Crystal record: Sc2Ni2Te (P-6m2)

This crystal was derived from Y2Ni2Te (P-6m2; itself a constructed crystal) by replacing Y by Sc.

We optimised the atoms and lattice with plane-wave PBEsol in VASP, keeping the symmetry. We then ran the hybrid HSE06 (our DFT code) on the result. For comparison we relaxed it with the machine-learned potential PET-OMat-S and r2SCAN (our DFT code).

Computing times, on virtual CPUs of a shared AMD EPYC server
Method | k-points | One run
PBEsol (VASP) | 12×12×5 | not given
r2SCAN (our DFT code) | 12×12×5 | 39 s on 1 CPU
HSE12s (our DFT code) | 7×7×3 | 79 s on 2 CPUs
HSE06 (our DFT code) | 10×10×4 | 3.1 min on 4 CPUs
RPA@r2SCAN (VASP) | n/a | not given
PET-OMat-S | n/a | under 1 s on 1 CPU
PBEsol+DMFT (w2dynamics) | 16×16×8 | not given
One run is the wall time to compute the 5-atom cell from scratch, at fixed geometry with those k-points, plus any analysis of its bands, orbitals and charges, which differs between methods. The RPA's time for a cell covers about twenty starts of its program, on the primitive cell and several k-meshes, which count as one run. DMFT's k-points and times are for primitive cells, which can have fewer atoms, and one run covers its bands and all the iterations of its loop.

The properties listed below are for a state with no moment on Ni. HSE06 tends to make a metal's bands too wide and its moments too large, so a GGA is often nearer to measurement. The density of states is a broadened average over interpolated bands, and can be 20% or more from the value at the Fermi level itself.

The crystal is hexagonal, P-6m2 (No. 187), with a = 3.930 Å, c = 7.019 Å. Its sites are Ni 1a (0, 0, 0), 1c (1/3, 2/3, 0); Sc 2i (2/3, 1/3, 0.225); Te 1b (0, 0, 1/2).

Property | PBEsol | HSE06 | PET-OMat-S | r2SCAN
Formation energy (eV/atom) | −0.677 | n/a | −0.688 | −0.726
Volume per atom (Å³) | 18.78 | n/a | 19.55 | 19.34
Bulk modulus (GPa) | n/a | n/a | 85 | 91
Density of states at E_F (states/eV per atom) | 1.25 | 0.67 | n/a | 1.11
Shear modulus (GPa) | n/a | n/a | 21 | 9
Highest phonon at Γ (cm⁻¹) | n/a | n/a | 284 | 258

It has no band gap in PBEsol, and the states at the Fermi level are mainly Ni d and Sc d. It has none in HSE06 either. Dynamical mean-field theory (PBEsol+DMFT in w2dynamics; U = 8.5 eV and J = 0.93 eV on Ni d; a static U of 2 eV on Te p) describes the paramagnet at 600 K. Such results depend on U and J, and some true Mott insulators stay metals. The paramagnet is a Fermi liquid. It has a mass enhancement of 1.2 and no large unscreened d moment.

At 0 K, PBEsol in our DFT code finds no imaginary vibration at the zone centre. The RPA's numerical error is about 5 meV per atom in a crystal with a clear gap and 15 in one without, or at times three times that, so it doesn't resolve smaller differences. Its formation energies count from magnetic elements whose own energies can be 0.1 to 0.2 eV per atom off. In RPA@r2SCAN (VASP), at the PBEsol geometry and so with some strain energy, this crystal's formation energy from the elements is −0.683 eV/atom.